Relaxed surfaces of BiTeI (P3m1)

Miller indices refer to the conventional cell with roughly a = 4.3 Å, c = 7.0 Å. A slab's termination, or an adsorbate's site, needn't be the most stable one. Unless it was free, the lattice is the bulk crystal's, which may come from another functional.

A (0001) slab (2 Bi, 2 I and 2 Te atoms), relaxed in r2SCAN+D4 with the first 2 atoms held:
6
Lattice="4.3726 0 0 -2.1863 3.7868 0 0 0 25.326" pbc="T T F"
I 0 2.525 11.021
Te 2.186 1.262 14.305
Te 2.186 1.262 7.245
Bi 0 0 8.936
Bi 0 0 16.002
I 0 2.525 18.081

A (11-20) slab (8 Bi, 8 I and 8 Te atoms), relaxed in r2SCAN+D4:
24
Lattice="7.5736 0 0 0 7.0751 0 0 0 29.7643" pbc="T T F"
I 6.339 1.924 7.089
Te 1.213 5.29 7.341
Bi 3.599 6.894 7.408
I 2.64 2.009 9.103
Bi 7.489 0.025 9.228
Te 5.04 5.351 9.467
I 6.353 2.172 11.582
Te 1.276 5.469 11.621
Bi 3.796 0.025 11.673
Bi 0.04 0.102 13.734
I 2.572 2.184 13.723
Te 5.087 5.47 13.809
Bi 3.827 0.102 16.03
I 6.359 2.184 16.041
Te 1.301 5.47 15.955
Bi 0.01 0.025 18.091
Te 5.062 5.469 18.143
I 2.566 2.172 18.183
Te 1.253 5.351 20.297
Bi 3.702 0.025 20.536
I 6.427 2.009 20.661
Te 5 5.29 22.423
Bi 7.386 6.894 22.356
I 2.552 1.924 22.675

A (10-13) slab (8 Bi, 8 I and 8 Te atoms), relaxed in r2SCAN+D4 with the first 12 atoms held:
24
Lattice="4.3726 0 0 2.1863 13.3835 0 0 0 33.0257" pbc="T T F"
Te 4.373 4.439 13.236
Bi 4.373 7.478 13.34
I 4.373 10.729 13.784
Te 2.186 1.224 15.238
Bi 2.186 4.263 15.342
I 2.186 7.514 15.786
Te 2.186 11.393 17.239
Bi 4.373 1.049 17.343
I 4.373 4.3 17.788
Te 4.373 8.179 19.241
Bi 4.373 11.218 19.345
I 2.186 1.085 19.79
Te 4.373 0.393 6.939
Bi 2.187 0.372 8.871
Te 4.373 10.791 9.228
Te 2.187 7.662 11.274
Bi 2.187 10.816 11.324
I 4.374 0.531 11.66
Te 2.185 4.962 21.064
Bi 2.186 7.963 21.278
I 2.186 11.16 21.848
Bi 4.371 4.754 23.207
I 4.372 7.633 23.953
I 2.185 3.417 25.074

A (01-13) slab (8 Bi, 8 I and 8 Te atoms), relaxed in r2SCAN+D4 with the first 10 atoms held:
24
Lattice="4.3726 0 0 -2.1863 13.3835 0 0 0 30.3565" pbc="T T F"
Bi 0 6.426 12.346
Te 2.186 4.459 13.117
I 0 11.82 13.236
Bi 2.186 9.64 14.348
Te 0 7.673 15.119
I 0 1.651 15.238
Bi 0 12.855 16.35
Te 2.186 10.887 17.121
I 2.186 4.865 17.239
Bi 0 2.686 18.351
I 2.187 2.224 7.297
Bi 2.187 13.181 8.532
Te 0.001 11.366 9.228
I 0 5.525 9.279
Bi 2.187 3.23 10.2
Te 0 1.323 11.101
I 2.186 8.673 11.32
I -0.001 8.186 19.122
Te 2.186 0.78 19.173
Bi 2.186 5.834 20.306
Te 0 3.981 21.161
I 2.186 11.505 21.485
Bi -0.001 9.225 21.888
Te 2.186 7.354 22.941
